Relaxed structures from a DFT study of these cases:
- an O vacancy near the interface of amorphous Al2O3 on amorphous In3GaZn2O8
- an O vacancy with added F near the interface of amorphous Al2O3 on amorphous In3GaZn2O8

They can include metastable forms and reference structures, such as a clean host or a free molecule. Learned potentials proposed many of the starting structures, and made any amorphous part.

A periodic cell (Al52FGa10In30O157Zn20, charge +1), relaxed in HSE06:
270
Lattice="11 0 0 0 11 0 0 0 26.1985" pbc="T T T"
O 7.527 9.489 0.249
O 0.297 10.054 0.205
In 8.209 3.532 0.434
O 5.494 7.188 0.576
In 2.556 3.756 0.704
Zn 6.934 0.249 0.817
Zn 3.581 0.343 0.769
O 9.225 5.17 1.029
Ga 5.721 5.319 1.07
In 3.437 7.473 1.095
O 1.293 7.714 1.124
In 9.37 9.087 1.08
O 5.988 3.186 1.153
O 3.855 5.227 1.43
In 0.083 6.012 1.42
Zn 0.035 2.398 1.623
O 9.163 2.244 1.71
O 3.254 9.673 1.741
O 3.284 2.026 1.925
Zn 1.317 9.711 1.952
O 1.024 3.964 2.273
O 5.851 0.131 2.429
O 9.465 7.486 2.397
O 0.852 0.781 2.575
O 8.851 10.491 2.585
Zn 8.465 5.727 2.741
In 5.343 2.123 2.791
O 6.523 5.69 2.753
O 3.897 7.27 3.144
Zn 4.123 5.184 3.438
Ga 10.316 0.07 3.52
Ga 2.336 1.519 3.485
Zn 8.87 2.698 3.551
O 0.567 6.49 3.602
O 0.248 9.429 3.64
In 4.251 9.434 3.579
O 7.153 1.955 3.958
O 9.436 4.485 4.024
Ga 10.205 7.726 4.112
O 4.731 3.514 4.189
O 6.129 8.929 4.192
In 7.252 10.694 4.162
O 3.526 0.337 4.291
In 0.644 4.426 4.318
Zn 2.307 7.095 4.302
O 10.03 1.469 4.622
In 6.436 6.909 4.597
O 2.659 5.261 4.84
O 1.765 2.569 4.886
O 8.544 7.136 4.994
O 2.938 8.69 5.235
Zn 1.18 9.478 5.396
In 6.311 2.883 5.625
O 8.823 10.164 5.596
O 6.862 4.994 5.681
O 10.839 8.085 5.894
Zn 4.334 0.493 6.048
O 6.355 0.484 6.004
In 8.961 4.971 6.063
In 3.116 3.87 6.217
O 0.103 4.848 6.29
O 5.166 6.933 6.268
In 9.145 1.037 6.495
Zn 1.159 1.583 6.531
O 4.517 2.379 6.607
O 8.111 2.941 6.761
In 8.885 8.4 6.837
O 1.163 10.649 6.879
Zn 0.372 6.565 7.071
In 3.884 8.243 7.121
Zn 5.857 5.463 7.311
O 10.592 2.02 7.501
O 9.342 6.41 7.643
O 4.326 10.273 7.607
O 2.122 2.818 7.753
O 1.781 7.751 7.87
O 7.181 8.739 7.972
In 6.447 10.749 8.011
O 4.168 4.698 8.072
Ga 0.928 9.457 8.227
O 8.363 0.551 8.42
In 4.006 2.517 8.692
O 10.18 9.131 8.795
O 5.959 1.701 8.934
In 7.781 2.77 8.858
O 6.818 4.814 8.922
In 0.358 2.995 9.107
O 4.379 8.002 9.213
Zn 8.63 5.587 9.252
O 9.431 3.836 9.735
Zn 2.25 7.505 9.822
O 1.83 9.631 9.837
In 3.962 10.08 9.842
In 6.546 8.118 9.852
O 3.283 1.041 9.967
In 4.788 5.211 10.032
In 9.261 0.093 10.213
O 6.072 10.141 10.211
Ga 10.129 8.053 10.343
O 10.878 1.304 10.359
O 1.766 3.761 10.402
O 8.484 7.187 10.418
O 0.502 6.915 10.649
Zn 1.532 0.43 10.651
O 4.587 3.26 10.703
Zn 5.946 1.68 10.927
O 7.966 1.695 10.914
O 3.184 6.314 11.049
O 5.985 6.495 11.137
O 9.821 9.507 11.533
Ga 2.955 2.806 11.552
In 9.219 2.987 11.898
In 1.389 5.332 11.85
O 3.731 9.505 11.999
Zn 7.836 6.428 12.169
O 2.111 1.327 12.299
In 4.469 7.458 12.292
O 10.812 4.039 12.491
O 5.349 1.185 12.674
O 7.969 4.574 12.698
O 6.227 8.509 12.748
Zn 5.552 10.302 12.689
O 2.881 4.131 12.826
O 10.047 1.431 13.328
Ga 9.936 8.951 13.309
O 8.704 7.568 13.545
Ga 0.869 1.441 13.603
O 0.642 8.392 13.748
In 2.489 9.456 13.653
O 0.927 5.678 14.04
O 3.412 7.537 14.017
Ga 5.909 1.946 14.212
O 5.618 3.805 14.247
Al 0.021 4.215 14.211
Al 7.383 4.168 14.288
Zn 3.794 4.407 14.393
O 7.705 2.407 14.474
In 7.159 8.571 14.591
O 1.372 10.953 14.567
O 1.021 2.876 14.74
O 6.372 10.502 14.67
O 9.424 9.932 14.822
Al 0.782 7.104 14.962
In 9.179 1.092 15.218
O 9.622 4.424 15.288
O 7.319 5.583 15.446
O 3.093 9.383 15.739
O 4.062 5.776 15.897
O 10.235 7.271 15.868
Al 3.646 7.634 15.85
O 5.273 1.562 15.957
Al 9.021 5.977 15.978
O 5.665 7.661 15.955
O 1.942 6.896 16.245
Al 6.179 0.068 16.305
O 3.059 3.536 16.272
Al 9.787 8.973 16.304
Al 1.851 10.528 16.264
Al 5.758 5.86 16.413
Al 1.296 2.629 16.501
O 8.1 8.464 16.623
O 10.47 2.042 16.681
Al 2.416 5.205 16.7
O 7.864 0.397 16.787
O 2.14 1.14 16.867
O 0.309 9.732 16.933
Al 4.571 2.869 16.956
O 0.735 4.32 17.036
Al 9.862 3.646 17.212
O 5.746 4.192 17.228
O 5.514 9.854 17.392
Al 6.549 8.295 17.466
O 8.973 5.235 17.601
O 8.102 2.927 17.681
Al 7.34 4.492 17.949
O 3.884 7.752 17.876
O 6.661 6.379 18.012
O 2.598 10.271 18.233
Al 7.939 1.296 18.299
Al 4.09 9.414 18.33
O 4.221 2.079 18.466
O 2.593 5.312 18.454
Al 2.583 1.151 18.7
Al 0.841 9.639 18.67
O 1.466 2.573 18.784
Al 1.141 4.372 19.042
Al 2.716 6.975 18.951
O 6.481 0.706 19.14
O 10.252 3.524 19.089
O 1.345 8.032 19.184
O 6.808 8.605 19.22
O 9.322 0.934 19.338
O 10.133 9.104 19.256
O 0.109 5.8 19.433
O 0.754 0.217 19.548
Al 10.896 1.876 19.474
F 7.647 4.534 19.727
Al 7.194 6.947 19.693
Al 9.543 5.044 19.837
Al 10.659 7.47 19.889
Al 5.076 1.622 19.974
O 8.888 6.747 19.976
O 4.525 9.403 20.128
Al 9.465 10.398 20.229
Al 6.354 10.082 20.25
O 3.347 0.928 20.392
O 3.452 6.772 20.554
O 5.962 6.316 20.828
O 1.806 4.327 20.895
O 5.873 2.942 21.006
O 7.945 10.248 21.028
O 0.408 1.934 21.237
Al 4.811 7.778 21.306
Al 0.905 0.222 21.442
O 5.561 0.434 21.355
O 2.042 9.868 21.538
Al 3.759 10.521 21.454
Al 5.88 4.669 21.573
O 9.78 4.666 21.565
O 0.075 7.481 21.608
Al 2.845 5.541 21.652
O 10.367 10.434 21.719
O 6.171 8.772 21.92
Al 1.304 3.125 22.084
Al 6.481 1.715 22.341
O 4.217 4.602 22.311
Al 1.636 8.209 22.384
Al 0.025 5.803 22.487
O 3.581 8.3 22.561
Al 7.512 9.626 22.624
O 8.129 2.353 22.706
O 1.795 6.358 22.784
O 7.108 4.885 22.881
O 2.666 2.422 23.041
Al 8.789 4.183 22.972
O 0.559 4.092 23.316
O 3.945 10.948 23.26
O 0.948 0.425 23.413
Al 10.397 10.045 23.42
O 6.943 0.113 23.516
O 8.92 8.948 23.456
Al 4.032 3.382 23.592
O 5.518 2.43 23.695
O 9.686 5.923 23.686
O 0.682 8.836 23.849
Al 2.581 0.833 23.861
O 4.983 6.489 23.997
Al 4.088 7.933 24.198
Al 8.568 1.619 24.279
Al 6.506 5.81 24.293
Al 5.361 10.827 24.336
Al 9.178 7.424 24.392
O 9.786 0.36 24.562
O 9.316 3.401 24.605
O 5.324 9.126 24.801
O 7.5 7.163 24.861
Al 0.06 3.825 24.972
O 2.757 8.042 25.326
Al 0.485 0.587 25.369
O 3.955 3.378 25.352
O 2.304 0.566 25.535
O 7.426 1.821 25.631
Al 5.647 2.582 25.612
O 6.542 4.661 25.622
Al 0.957 8.408 25.611
O 5.153 0.771 25.824
O 10.205 7.773 25.768
Al 6.482 8.256 25.826
O 0.421 2.306 25.853
O 0.996 4.923 25.976
